Relaxed structures: P63/mmc Ti(10-11) on Imma Zn2SnO4(101) [spinel (111)]

4 cells of Ti(10-11) on 2 of Zn2SnO4(101), with [1-210] along [1-1-1]; the film is strained by +4.8% and +1.1% in the plane and −3.1% along its normal. The learned potential PET-MAD placed the film on the substrate, for up to three pairs of terminations. DFT then relaxed up to 6 Å on each side of the interface, with the rest of the substrate held and the rest of the film rigid, and the same atoms of each slab alone.

The strained slab of P63/mmc Ti(10-11) alone (Ti48), relaxed in r2SCAN+rVV10:
48
Lattice="-2.939 5.3651 0 -9.2958 -5.3651 0 0 0 24" pbc="T T F"
Ti -6.93 -0.481 6.465
Ti -1.546 0.857 6.464
Ti -8.398 2.196 6.458
Ti -3.017 3.542 6.459
Ti -9.521 -2.039 6.949
Ti -10.99 0.635 6.948
Ti -5.609 1.99 6.945
Ti -4.136 -0.714 6.951
Ti -7.223 -2.393 8.507
Ti -1.847 -1.056 8.51
Ti -8.701 0.281 8.511
Ti -3.314 1.627 8.508
Ti -9.785 -3.943 8.985
Ti -11.258 -1.265 8.984
Ti -5.874 0.084 8.985
Ti -7.341 2.754 8.985
Ti -9.084 -1.743 10.692
Ti -3.701 -0.403 10.691
Ti -10.553 0.938 10.691
Ti -5.171 2.28 10.693
Ti -6.23 -1.891 11.137
Ti -7.7 0.791 11.137
Ti -2.317 2.133 11.137
Ti -3.787 4.815 11.137
Ti -9.426 -3.71 12.861
Ti -10.896 -1.028 12.861
Ti -5.513 0.314 12.861
Ti -6.982 2.996 12.861
Ti -8.03 -1.18 13.298
Ti -2.647 0.161 13.298
Ti -9.5 1.502 13.298
Ti -4.117 2.844 13.298
Ti -5.852 -1.66 15.002
Ti -7.321 1.023 15.002
Ti -1.938 2.364 15.002
Ti -3.408 5.047 15.002
Ti -8.41 -3.182 15.481
Ti -9.879 -0.5 15.481
Ti -4.497 0.841 15.481
Ti -5.966 3.524 15.481
Ti -7.586 -0.899 17.009
Ti -2.204 0.442 17.009
Ti -9.056 1.784 17.009
Ti -3.673 3.125 17.009
Ti -10.129 -2.385 17.461
Ti -4.746 -1.044 17.461
Ti -11.599 0.297 17.461
Ti -6.216 1.638 17.461
